Relaxed structures from a DFT study of the reaction SiH2Cl2(g) → SiH2Cl* + Cl* (dissociative adsorption; the two halves go to the two atoms of one dimer) at whichever two nearby dimer atoms give the lowest path (bare Si and bare Si) on clean Si(001)-2×1, strained by −3.0% in its plane

They can include metastable forms and reference structures, such as a clean host or a free molecule. Learned potentials proposed many of the starting structures, and made any amorphous part.

A slab (Cl2H34Si113), relaxed in r2SCAN+rVV10 with the first 64 atoms held:
149
Lattice="14.9135 0 0 0 14.9135 0 0 0 27.5" pbc="T T F"
H 1.864 0.753 6
H 5.593 0.753 6
H 9.321 0.753 6
H 13.049 0.753 6
H 1.864 2.975 6
H 5.593 2.975 6
H 9.321 2.975 6
H 13.049 2.975 6
H 1.864 4.482 6
H 5.593 4.482 6
H 9.321 4.482 6
H 13.049 4.482 6
H 1.864 6.704 6
H 5.593 6.704 6
H 9.321 6.704 6
H 13.049 6.704 6
H 1.864 8.21 6
H 5.593 8.21 6
H 9.321 8.21 6
H 13.049 8.21 6
H 1.864 10.432 6
H 5.593 10.432 6
H 9.321 10.432 6
H 13.049 10.432 6
H 1.864 11.938 6
H 5.593 11.938 6
H 9.321 11.938 6
H 13.049 11.938 6
H 1.864 14.16 6
H 5.593 14.16 6
H 9.321 14.16 6
H 13.049 14.16 6
Si 1.864 1.864 6.993
Si 5.593 1.864 6.993
Si 9.321 1.864 6.993
Si 13.049 1.864 6.993
Si 1.864 5.593 6.993
Si 5.593 5.593 6.993
Si 9.321 5.593 6.993
Si 13.049 5.593 6.993
Si 1.864 9.321 6.993
Si 5.593 9.321 6.993
Si 9.321 9.321 6.993
Si 13.049 9.321 6.993
Si 1.864 13.049 6.993
Si 5.593 13.049 6.993
Si 9.321 13.049 6.993
Si 13.049 13.049 6.993
Si 0 1.864 8.38
Si 3.728 1.864 8.38
Si 7.457 1.864 8.38
Si 11.185 1.864 8.38
Si 0 5.593 8.38
Si 3.728 5.593 8.38
Si 7.457 5.593 8.38
Si 11.185 5.593 8.38
Si 0 9.321 8.38
Si 3.728 9.321 8.38
Si 7.457 9.321 8.38
Si 11.185 9.321 8.38
Si 0 13.049 8.38
Si 3.728 13.049 8.38
Si 7.457 13.049 8.38
Si 11.185 13.049 8.38
Si 3.747 0 9.766
Si 7.398 0 9.77
Si 11.205 0.001 9.764
Si 14.851 0 9.771
Si 3.791 3.728 9.769
Si 7.439 3.729 9.765
Si 11.247 3.728 9.77
Si 14.895 3.728 9.766
Si 3.747 7.457 9.766
Si 7.397 7.457 9.771
Si 11.201 7.457 9.766
Si 14.849 7.457 9.77
Si 3.791 11.185 9.769
Si 7.44 11.185 9.765
Si 11.248 11.185 9.768
Si 14.894 11.186 9.765
Si 1.842 0 11.066
Si 9.303 0.001 11.064
Si 1.887 3.728 11.064
Si 9.343 3.729 11.064
Si 1.84 7.457 11.064
Si 9.299 7.461 11.07
Si 1.886 11.187 11.062
Si 9.345 11.186 11.06
Si 5.564 0 11.244
Si 5.624 3.727 11.245
Si 13.08 3.727 11.246
Si 5.563 7.456 11.245
Si 13.016 7.458 11.248
Si 5.623 11.184 11.244
Si 13.079 11.186 11.246
Si 13.018 14.912 11.247
Si 1.864 1.865 12.429
Si 9.321 1.866 12.427
Si 1.864 5.593 12.428
Si 9.323 5.593 12.428
Si 1.858 9.323 12.425
Si 9.321 9.327 12.43
Si 1.865 13.048 12.43
Si 9.328 13.05 12.421
Si 5.594 1.864 12.675
Si 13.046 1.863 12.678
Si 5.594 5.591 12.674
Si 13.048 5.591 12.675
Si 5.595 9.32 12.675
Si 13.039 9.323 12.678
Si 5.598 13.048 12.672
Si 13.04 13.048 12.679
Si 0.086 1.745 13.979
Si 7.544 1.738 13.979
Si 3.643 1.987 13.978
Si 11.094 1.979 13.98
Si 3.643 5.476 13.977
Si 11.099 5.471 13.979
Si 0.087 5.707 13.977
Si 7.545 5.703 13.976
Si 0.08 9.199 13.975
Si 7.551 9.203 13.969
Si 3.639 9.44 13.968
Si 11.091 9.454 13.986
Si 3.648 12.939 13.975
Si 11.09 12.919 13.986
Si 0.083 13.168 13.976
Si 7.561 13.158 13.954
Si 2.743 0.005 14.723
Si 0.99 3.726 14.724
Si 8.446 3.721 14.724
Si 2.739 7.458 14.718
Si 10.206 7.459 14.715
Si 0.972 11.183 14.723
Si 10.192 14.906 14.719
Si 8.39 11.18 14.818
Si 3.194 3.732 15.516
Si 10.649 3.726 15.517
Si 0.536 7.455 15.512
Si 8.005 7.453 15.498
Si 3.184 11.188 15.498
Si 10.646 11.185 15.545
Si 0.539 14.912 15.513
Si 7.988 14.898 15.504
H 5.438 9.072 16.673
Cl 6.984 11.458 17.226
Si 5.804 9.861 17.86
H 4.675 10.458 18.587
Cl 6.895 8.723 19.143

A slab (Cl2H34Si113), relaxed in r2SCAN+rVV10 with the first 64 atoms held:
149
Lattice="14.9135 0 0 0 14.9135 0 0 0 27.5" pbc="T T F"
H 1.864 0.753 6
H 5.593 0.753 6
H 9.321 0.753 6
H 13.049 0.753 6
H 1.864 2.975 6
H 5.593 2.975 6
H 9.321 2.975 6
H 13.049 2.975 6
H 1.864 4.482 6
H 5.593 4.482 6
H 9.321 4.482 6
H 13.049 4.482 6
H 1.864 6.704 6
H 5.593 6.704 6
H 9.321 6.704 6
H 13.049 6.704 6
H 1.864 8.21 6
H 5.593 8.21 6
H 9.321 8.21 6
H 13.049 8.21 6
H 1.864 10.432 6
H 5.593 10.432 6
H 9.321 10.432 6
H 13.049 10.432 6
H 1.864 11.938 6
H 5.593 11.938 6
H 9.321 11.938 6
H 13.049 11.938 6
H 1.864 14.16 6
H 5.593 14.16 6
H 9.321 14.16 6
H 13.049 14.16 6
Si 1.864 1.864 6.993
Si 5.593 1.864 6.993
Si 9.321 1.864 6.993
Si 13.049 1.864 6.993
Si 1.864 5.593 6.993
Si 5.593 5.593 6.993
Si 9.321 5.593 6.993
Si 13.049 5.593 6.993
Si 1.864 9.321 6.993
Si 5.593 9.321 6.993
Si 9.321 9.321 6.993
Si 13.049 9.321 6.993
Si 1.864 13.049 6.993
Si 5.593 13.049 6.993
Si 9.321 13.049 6.993
Si 13.049 13.049 6.993
Si 0 1.864 8.38
Si 3.728 1.864 8.38
Si 7.457 1.864 8.38
Si 11.185 1.864 8.38
Si 0 5.593 8.38
Si 3.728 5.593 8.38
Si 7.457 5.593 8.38
Si 11.185 5.593 8.38
Si 0 9.321 8.38
Si 3.728 9.321 8.38
Si 7.457 9.321 8.38
Si 11.185 9.321 8.38
Si 0 13.049 8.38
Si 3.728 13.049 8.38
Si 7.457 13.049 8.38
Si 11.185 13.049 8.38
Si 3.749 0 9.766
Si 7.398 0 9.772
Si 11.204 0 9.766
Si 14.854 0.001 9.769
Si 3.791 3.728 9.77
Si 7.44 3.728 9.766
Si 11.246 3.728 9.771
Si 14.894 3.729 9.766
Si 3.745 7.457 9.766
Si 7.393 7.456 9.767
Si 11.203 7.457 9.766
Si 14.851 7.457 9.769
Si 3.789 11.185 9.77
Si 7.435 11.187 9.763
Si 11.244 11.185 9.77
Si 14.894 11.185 9.765
Si 1.844 0.001 11.063
Si 9.302 -0.001 11.069
Si 1.887 3.73 11.065
Si 9.343 3.731 11.067
Si 1.84 7.457 11.065
Si 9.295 7.456 11.06
Si 1.886 11.184 11.065
Si 9.337 11.187 11.061
Si 5.565 0 11.247
Si 13.021 0.002 11.244
Si 5.624 3.727 11.246
Si 13.079 3.731 11.248
Si 5.561 7.455 11.245
Si 13.02 7.455 11.244
Si 5.622 11.184 11.246
Si 13.079 11.183 11.244
Si 1.865 1.865 12.427
Si 9.326 1.865 12.43
Si 1.865 5.593 12.43
Si 9.324 5.596 12.426
Si 1.863 9.32 12.431
Si 9.309 9.323 12.415
Si 1.867 13.05 12.426
Si 9.326 13.045 12.432
Si 5.597 1.864 12.678
Si 13.051 1.865 12.676
Si 5.598 5.591 12.674
Si 13.047 5.595 12.68
Si 5.595 9.319 12.675
Si 13.048 9.319 12.674
Si 5.596 13.048 12.676
Si 13.055 13.05 12.671
Si 11.075 9.428 13.939
Si 0.089 1.744 13.978
Si 7.55 1.746 13.981
Si 3.643 1.985 13.978
Si 11.102 1.988 13.982
Si 3.646 5.474 13.977
Si 11.084 5.49 13.968
Si 0.087 5.71 13.98
Si 7.55 5.711 13.975
Si 0.083 9.198 13.981
Si 7.544 9.187 13.98
Si 3.643 9.44 13.977
Si 3.643 12.932 13.978
Si 11.109 12.934 13.978
Si 0.091 13.167 13.975
Si 7.547 13.161 13.981
Si 2.741 0.001 14.722
Si 10.204 0.003 14.726
Si 0.988 3.727 14.724
Si 8.454 3.73 14.721
Si 2.749 7.457 14.726
Si 0.986 11.181 14.72
Si 8.444 11.173 14.714
Si 10.264 7.465 14.861
Si 3.192 3.73 15.515
Si 10.658 3.741 15.509
Si 7.979 7.446 15.528
Si 0.545 7.454 15.517
Si 3.189 11.186 15.513
Si 10.658 11.171 15.488
Si 0.538 14.911 15.515
Si 8 14.91 15.514
Cl 11.539 7.532 17.108
H 9.279 9.246 17.692
Si 10.481 8.803 18.408
H 11.433 9.851 18.799
Cl 9.96 7.694 20.028

A slab (Cl2H34Si113), relaxed in r2SCAN+rVV10 with the first 64 atoms held:
149
Lattice="14.9135 0 0 0 14.9135 0 0 0 27.5" pbc="T T F"
H 1.864 0.753 6
H 5.593 0.753 6
H 9.321 0.753 6
H 13.049 0.753 6
H 1.864 2.975 6
H 5.593 2.975 6
H 9.321 2.975 6
H 13.049 2.975 6
H 1.864 4.482 6
H 5.593 4.482 6
H 9.321 4.482 6
H 13.049 4.482 6
H 1.864 6.704 6
H 5.593 6.704 6
H 9.321 6.704 6
H 13.049 6.704 6
H 1.864 8.21 6
H 5.593 8.21 6
H 9.321 8.21 6
H 13.049 8.21 6
H 1.864 10.432 6
H 5.593 10.432 6
H 9.321 10.432 6
H 13.049 10.432 6
H 1.864 11.938 6
H 5.593 11.938 6
H 9.321 11.938 6
H 13.049 11.938 6
H 1.864 14.16 6
H 5.593 14.16 6
H 9.321 14.16 6
H 13.049 14.16 6
Si 1.864 1.864 6.993
Si 5.593 1.864 6.993
Si 9.321 1.864 6.993
Si 13.049 1.864 6.993
Si 1.864 5.593 6.993
Si 5.593 5.593 6.993
Si 9.321 5.593 6.993
Si 13.049 5.593 6.993
Si 1.864 9.321 6.993
Si 5.593 9.321 6.993
Si 9.321 9.321 6.993
Si 13.049 9.321 6.993
Si 1.864 13.049 6.993
Si 5.593 13.049 6.993
Si 9.321 13.049 6.993
Si 13.049 13.049 6.993
Si 0 1.864 8.38
Si 3.728 1.864 8.38
Si 7.457 1.864 8.38
Si 11.185 1.864 8.38
Si 0 5.593 8.38
Si 3.728 5.593 8.38
Si 7.457 5.593 8.38
Si 11.185 5.593 8.38
Si 0 9.321 8.38
Si 3.728 9.321 8.38
Si 7.457 9.321 8.38
Si 11.185 9.321 8.38
Si 0 13.049 8.38
Si 3.728 13.049 8.38
Si 7.457 13.049 8.38
Si 11.185 13.049 8.38
Si 3.748 0 9.765
Si 7.397 0 9.771
Si 11.206 0.001 9.764
Si 14.851 0 9.77
Si 3.79 3.729 9.769
Si 7.438 3.729 9.766
Si 11.245 3.728 9.771
Si 14.893 3.728 9.766
Si 3.748 7.457 9.766
Si 7.397 7.457 9.771
Si 11.204 7.455 9.765
Si 14.851 7.456 9.769
Si 3.79 11.185 9.769
Si 7.437 11.186 9.764
Si 11.248 11.185 9.767
Si 14.894 11.185 9.766
Si 1.842 -0.001 11.063
Si 9.304 0 11.063
Si 1.886 3.728 11.063
Si 9.342 3.731 11.067
Si 1.841 7.457 11.063
Si 9.301 7.457 11.067
Si 1.887 11.185 11.063
Si 9.344 11.187 11.057
Si 5.563 0 11.245
Si 5.623 3.73 11.246
Si 13.077 3.727 11.247
Si 5.563 7.458 11.246
Si 13.018 7.455 11.246
Si 5.621 11.186 11.245
Si 13.078 11.184 11.245
Si 13.019 14.912 11.246
Si 1.862 1.863 12.427
Si 9.318 1.864 12.426
Si 1.863 5.593 12.425
Si 9.318 5.594 12.434
Si 1.862 9.321 12.428
Si 9.318 9.325 12.418
Si 1.863 13.049 12.428
Si 9.322 13.05 12.419
Si 5.59 1.866 12.675
Si 13.046 1.862 12.678
Si 5.592 5.594 12.677
Si 13.045 5.591 12.678
Si 5.593 9.322 12.677
Si 13.045 9.319 12.675
Si 5.594 13.05 12.675
Si 13.043 13.047 12.676
Si 0.085 1.742 13.978
Si 7.541 1.749 13.976
Si 3.639 1.985 13.977
Si 11.092 1.975 13.979
Si 3.639 5.477 13.976
Si 11.096 5.47 13.985
Si 0.086 5.708 13.976
Si 7.54 5.715 13.986
Si 0.083 9.199 13.977
Si 7.559 9.212 13.955
Si 3.641 9.441 13.977
Si 11.089 9.434 13.968
Si 3.642 12.933 13.977
Si 11.091 12.924 13.977
Si 0.084 13.164 13.976
Si 7.56 13.162 13.952
Si 2.74 0.002 14.722
Si 0.99 3.725 14.719
Si 8.443 3.731 14.725
Si 2.736 7.46 14.72
Si 10.186 7.452 14.717
Si 0.986 11.181 14.721
Si 10.183 14.906 14.718
Si 8.352 11.188 14.868
Si 3.192 3.731 15.513
Si 10.646 3.721 15.516
Si 0.533 7.453 15.513
Si 7.984 7.473 15.506
Si 3.19 11.187 15.512
Si 10.65 11.175 15.508
Si 0.534 14.91 15.513
Si 7.976 14.906 15.501
Cl 7.16 11.196 17.115
H 9.397 12.851 17.936
Si 8.726 11.652 18.453
H 9.538 10.438 18.591
Cl 7.798 12.073 20.214

A slab (Cl2H34Si113), relaxed in r2SCAN+rVV10 with the first 64 atoms held:
149
Lattice="14.9135 0 0 0 14.9135 0 0 0 27.5" pbc="T T F"
H 1.864 0.753 6
H 5.593 0.753 6
H 9.321 0.753 6
H 13.049 0.753 6
H 1.864 2.975 6
H 5.593 2.975 6
H 9.321 2.975 6
H 13.049 2.975 6
H 1.864 4.482 6
H 5.593 4.482 6
H 9.321 4.482 6
H 13.049 4.482 6
H 1.864 6.704 6
H 5.593 6.704 6
H 9.321 6.704 6
H 13.049 6.704 6
H 1.864 8.21 6
H 5.593 8.21 6
H 9.321 8.21 6
H 13.049 8.21 6
H 1.864 10.432 6
H 5.593 10.432 6
H 9.321 10.432 6
H 13.049 10.432 6
H 1.864 11.938 6
H 5.593 11.938 6
H 9.321 11.938 6
H 13.049 11.938 6
H 1.864 14.16 6
H 5.593 14.16 6
H 9.321 14.16 6
H 13.049 14.16 6
Si 1.864 1.864 6.993
Si 5.593 1.864 6.993
Si 9.321 1.864 6.993
Si 13.049 1.864 6.993
Si 1.864 5.593 6.993
Si 5.593 5.593 6.993
Si 9.321 5.593 6.993
Si 13.049 5.593 6.993
Si 1.864 9.321 6.993
Si 5.593 9.321 6.993
Si 9.321 9.321 6.993
Si 13.049 9.321 6.993
Si 1.864 13.049 6.993
Si 5.593 13.049 6.993
Si 9.321 13.049 6.993
Si 13.049 13.049 6.993
Si 0 1.864 8.38
Si 3.728 1.864 8.38
Si 7.457 1.864 8.38
Si 11.185 1.864 8.38
Si 0 5.593 8.38
Si 3.728 5.593 8.38
Si 7.457 5.593 8.38
Si 11.185 5.593 8.38
Si 0 9.321 8.38
Si 3.728 9.321 8.38
Si 7.457 9.321 8.38
Si 11.185 9.321 8.38
Si 0 13.049 8.38
Si 3.728 13.049 8.38
Si 7.457 13.049 8.38
Si 11.185 13.049 8.38
Si 3.749 0 9.769
Si 7.394 0 9.771
Si 11.201 0 9.769
Si 14.852 0 9.77
Si 3.783 3.726 9.767
Si 7.44 3.728 9.766
Si 11.243 3.729 9.774
Si 14.893 3.727 9.764
Si 3.744 7.457 9.766
Si 7.4 7.457 9.765
Si 11.217 7.457 9.761
Si 14.854 7.457 9.769
Si 3.784 11.187 9.767
Si 7.441 11.186 9.767
Si 11.242 11.185 9.774
Si 14.892 11.187 9.764
Si 9.308 7.457 11.047
Si 1.842 0.001 11.065
Si 9.294 -0.001 11.071
Si 1.882 3.729 11.064
Si 9.34 3.732 11.075
Si 1.841 7.458 11.067
Si 1.882 11.188 11.063
Si 9.34 11.182 11.077
Si 13.019 -0.001 11.247
Si 5.618 3.718 11.235
Si 13.08 3.729 11.247
Si 5.567 7.457 11.237
Si 5.618 11.194 11.236
Si 13.08 11.184 11.247
Si 5.565 0 11.254
Si 13.027 7.456 11.251
Si 1.864 1.865 12.428
Si 9.321 1.864 12.437
Si 1.863 5.591 12.428
Si 9.357 5.607 12.416
Si 1.862 9.326 12.426
Si 9.355 9.305 12.418
Si 9.321 13.049 12.44
Si 1.865 13.05 12.428
Si 5.595 1.866 12.685
Si 13.052 1.863 12.677
Si 5.57 5.585 12.653
Si 13.055 5.588 12.68
Si 5.569 9.328 12.655
Si 13.054 9.324 12.681
Si 5.595 13.047 12.684
Si 13.052 13.049 12.677
Si 7.54 5.618 13.913
Si 7.539 9.295 13.916
Si 0.09 1.746 13.981
Si 7.546 1.741 13.997
Si 3.639 1.987 13.981
Si 11.101 1.978 13.984
Si 3.636 5.472 13.975
Si 11.094 5.507 13.967
Si 0.092 5.712 13.984
Si 0.092 9.198 13.984
Si 3.633 9.444 13.973
Si 11.092 9.404 13.968
Si 3.639 12.929 13.981
Si 11.103 12.935 13.987
Si 0.09 13.164 13.98
Si 7.545 13.173 13.999
Si 2.74 0.001 14.724
Si 10.197 -0.001 14.736
Si 0.992 3.729 14.726
Si 8.507 3.693 14.738
Si 2.755 7.458 14.729
Si 0.992 11.181 14.726
Si 8.505 11.221 14.74
Si 10.579 7.454 15.138
Si 8.185 7.455 15.194
Si 7.992 0.001 15.532
Si 3.197 3.732 15.521
Si 10.703 3.743 15.506
Si 0.547 7.455 15.526
Si 3.197 11.183 15.52
Si 10.702 11.168 15.506
Si 0.537 14.911 15.516
Cl 11.317 7.453 17.085
Cl 5.194 7.669 17.162
Si 7.255 7.448 17.331
H 7.5 6.165 18.029
H 7.742 8.583 18.149

A slab (Cl2H34Si113), relaxed in r2SCAN+rVV10 with the first 64 atoms held:
149
Lattice="14.9135 0 0 0 14.9135 0 0 0 27.5" pbc="T T F"
H 1.864 0.753 6
H 5.593 0.753 6
H 9.321 0.753 6
H 13.049 0.753 6
H 1.864 2.975 6
H 5.593 2.975 6
H 9.321 2.975 6
H 13.049 2.975 6
H 1.864 4.482 6
H 5.593 4.482 6
H 9.321 4.482 6
H 13.049 4.482 6
H 1.864 6.704 6
H 5.593 6.704 6
H 9.321 6.704 6
H 13.049 6.704 6
H 1.864 8.21 6
H 5.593 8.21 6
H 9.321 8.21 6
H 13.049 8.21 6
H 1.864 10.432 6
H 5.593 10.432 6
H 9.321 10.432 6
H 13.049 10.432 6
H 1.864 11.938 6
H 5.593 11.938 6
H 9.321 11.938 6
H 13.049 11.938 6
H 1.864 14.16 6
H 5.593 14.16 6
H 9.321 14.16 6
H 13.049 14.16 6
Si 1.864 1.864 6.993
Si 5.593 1.864 6.993
Si 9.321 1.864 6.993
Si 13.049 1.864 6.993
Si 1.864 5.593 6.993
Si 5.593 5.593 6.993
Si 9.321 5.593 6.993
Si 13.049 5.593 6.993
Si 1.864 9.321 6.993
Si 5.593 9.321 6.993
Si 9.321 9.321 6.993
Si 13.049 9.321 6.993
Si 1.864 13.049 6.993
Si 5.593 13.049 6.993
Si 9.321 13.049 6.993
Si 13.049 13.049 6.993
Si 0 1.864 8.38
Si 3.728 1.864 8.38
Si 7.457 1.864 8.38
Si 11.185 1.864 8.38
Si 0 5.593 8.38
Si 3.728 5.593 8.38
Si 7.457 5.593 8.38
Si 11.185 5.593 8.38
Si 0 9.321 8.38
Si 3.728 9.321 8.38
Si 7.457 9.321 8.38
Si 11.185 9.321 8.38
Si 0 13.049 8.38
Si 3.728 13.049 8.38
Si 7.457 13.049 8.38
Si 11.185 13.049 8.38
Si 3.748 0 9.77
Si 7.395 0.001 9.773
Si 11.196 0.001 9.772
Si 14.849 0 9.771
Si 3.783 3.725 9.765
Si 7.441 3.727 9.765
Si 11.248 3.726 9.77
Si 14.895 3.728 9.766
Si 3.745 7.458 9.764
Si 7.402 7.457 9.765
Si 11.222 7.46 9.757
Si 14.855 7.457 9.77
Si 3.783 11.187 9.766
Si 7.44 11.186 9.767
Si 11.239 11.184 9.776
Si 14.889 11.186 9.766
Si 9.315 7.465 11.04
Si 1.84 0.001 11.065
Si 9.29 0.007 11.08
Si 1.886 3.729 11.066
Si 9.345 3.725 11.066
Si 1.843 7.456 11.069
Si 1.881 11.186 11.063
Si 9.336 11.181 11.081
Si 13.016 0 11.248
Si 5.616 3.713 11.231
Si 13.081 3.728 11.246
Si 5.567 7.456 11.235
Si 5.617 11.195 11.236
Si 13.075 11.183 11.249
Si 5.566 0.002 11.255
Si 13.028 7.457 11.252
Si 1.863 1.865 12.43
Si 1.869 5.591 12.434
Si 9.38 5.607 12.388
Si 1.859 9.324 12.428
Si 9.349 9.304 12.425
Si 1.863 13.049 12.428
Si 9.318 13.051 12.441
Si 9.316 1.874 12.452
Si 5.569 5.58 12.644
Si 5.598 1.868 12.69
Si 13.046 1.864 12.679
Si 13.053 5.588 12.678
Si 5.568 9.327 12.654
Si 13.045 9.324 12.684
Si 5.595 13.048 12.683
Si 13.047 13.049 12.679
Si 7.564 5.612 13.854
Si 7.531 9.291 13.927
Si 0.086 1.744 13.981
Si 7.543 1.756 14.017
Si 3.639 1.985 13.982
Si 11.1 1.989 13.992
Si 3.647 5.466 13.986
Si 11.094 5.5 13.964
Si 0.09 5.707 13.981
Si 0.085 9.201 13.983
Si 3.635 9.444 13.977
Si 11.083 9.4 13.975
Si 3.639 12.931 13.979
Si 11.097 12.939 13.988
Si 0.087 13.163 13.98
Si 7.542 13.176 13.999
Si 2.738 0.001 14.725
Si 10.197 0.008 14.738
Si 0.989 3.725 14.728
Si 2.746 7.454 14.719
Si 0.99 11.181 14.729
Si 8.494 11.223 14.747
Si 8.492 3.712 14.781
Si 10.571 7.444 15.139
Si 8.175 7.43 15.174
Si 7.993 0.002 15.532
Si 3.194 3.725 15.526
Si 10.711 3.75 15.523
Si 0.546 7.453 15.515
Si 3.198 11.186 15.52
Si 10.692 11.171 15.507
Si 0.535 14.911 15.516
H 5.664 7.408 17.119
Cl 11.308 7.437 17.083
Si 7.106 7.07 17.219
Cl 7.225 5.031 17.599
H 7.713 7.769 18.374

A slab (Cl2H34Si113), relaxed in r2SCAN+rVV10 with the first 64 atoms held:
149
Lattice="14.9135 0 0 0 14.9135 0 0 0 27.5" pbc="T T F"
H 1.864 0.753 6
H 5.593 0.753 6
H 9.321 0.753 6
H 13.049 0.753 6
H 1.864 2.975 6
H 5.593 2.975 6
H 9.321 2.975 6
H 13.049 2.975 6
H 1.864 4.482 6
H 5.593 4.482 6
H 9.321 4.482 6
H 13.049 4.482 6
H 1.864 6.704 6
H 5.593 6.704 6
H 9.321 6.704 6
H 13.049 6.704 6
H 1.864 8.21 6
H 5.593 8.21 6
H 9.321 8.21 6
H 13.049 8.21 6
H 1.864 10.432 6
H 5.593 10.432 6
H 9.321 10.432 6
H 13.049 10.432 6
H 1.864 11.938 6
H 5.593 11.938 6
H 9.321 11.938 6
H 13.049 11.938 6
H 1.864 14.16 6
H 5.593 14.16 6
H 9.321 14.16 6
H 13.049 14.16 6
Si 1.864 1.864 6.993
Si 5.593 1.864 6.993
Si 9.321 1.864 6.993
Si 13.049 1.864 6.993
Si 1.864 5.593 6.993
Si 5.593 5.593 6.993
Si 9.321 5.593 6.993
Si 13.049 5.593 6.993
Si 1.864 9.321 6.993
Si 5.593 9.321 6.993
Si 9.321 9.321 6.993
Si 13.049 9.321 6.993
Si 1.864 13.049 6.993
Si 5.593 13.049 6.993
Si 9.321 13.049 6.993
Si 13.049 13.049 6.993
Si 0 1.864 8.38
Si 3.728 1.864 8.38
Si 7.457 1.864 8.38
Si 11.185 1.864 8.38
Si 0 5.593 8.38
Si 3.728 5.593 8.38
Si 7.457 5.593 8.38
Si 11.185 5.593 8.38
Si 0 9.321 8.38
Si 3.728 9.321 8.38
Si 7.457 9.321 8.38
Si 11.185 9.321 8.38
Si 0 13.049 8.38
Si 3.728 13.049 8.38
Si 7.457 13.049 8.38
Si 11.185 13.049 8.38
Si 3.749 -0.001 9.77
Si 7.394 0 9.773
Si 14.849 0 9.77
Si 3.784 3.726 9.766
Si 7.439 3.728 9.767
Si 11.239 3.729 9.775
Si 14.889 3.728 9.765
Si 3.745 7.456 9.764
Si 7.402 7.457 9.764
Si 11.223 7.454 9.757
Si 14.855 7.457 9.77
Si 3.785 11.188 9.764
Si 7.442 11.187 9.765
Si 11.249 11.187 9.769
Si 14.895 11.186 9.766
Si 11.195 14.912 9.773
Si 9.315 7.449 11.039
Si 1.84 0 11.064
Si 1.881 3.728 11.062
Si 9.336 3.734 11.08
Si 1.843 7.458 11.068
Si 1.887 11.185 11.065
Si 9.346 11.19 11.065
Si 9.289 14.905 11.08
Si 13.016 -0.001 11.249
Si 5.617 3.718 11.236
Si 13.075 3.73 11.249
Si 5.567 7.457 11.234
Si 5.617 11.2 11.231
Si 13.082 11.185 11.246
Si 13.029 7.456 11.252
Si 5.566 14.912 11.256
Si 1.863 1.865 12.427
Si 9.319 1.863 12.438
Si 1.859 5.59 12.426
Si 9.35 5.611 12.425
Si 1.87 9.323 12.433
Si 9.384 9.307 12.386
Si 1.865 13.049 12.428
Si 9.316 13.039 12.454
Si 5.57 9.333 12.643
Si 5.594 1.866 12.685
Si 13.048 1.864 12.679
Si 5.569 5.586 12.654
Si 13.046 5.589 12.683
Si 13.054 9.325 12.679
Si 5.599 13.046 12.69
Si 13.047 13.048 12.679
Si 7.566 9.3 13.849
Si 7.531 5.621 13.926
Si 0.088 1.745 13.98
Si 7.543 1.736 13.997
Si 3.638 1.987 13.979
Si 11.098 1.974 13.986
Si 3.634 5.472 13.974
Si 11.085 5.516 13.977
Si 0.087 5.708 13.98
Si 0.091 9.202 13.981
Si 3.648 9.45 13.985
Si 11.095 9.415 13.964
Si 3.64 12.933 13.98
Si 11.102 12.924 13.993
Si 0.088 13.163 13.978
Si 7.542 13.156 14.018
Si 2.736 0.003 14.722
Si 0.992 3.727 14.725
Si 8.5 3.689 14.741
Si 2.745 7.463 14.716
Si 0.995 11.182 14.725
Si 10.197 14.905 14.735
Si 8.491 11.198 14.782
Si 10.57 7.471 15.14
Si 8.174 7.484 15.172
Si 3.197 3.731 15.52
Si 10.696 3.741 15.506
Si 0.546 7.455 15.514
Si 3.2 11.192 15.525
Si 10.711 11.164 15.523
Si 0.535 14.91 15.514
Si 7.993 14.912 15.531
Cl 11.302 7.478 17.086
H 5.644 7.587 17.087
Si 7.097 7.87 17.206
Cl 7.283 9.904 17.599
H 7.659 7.147 18.369
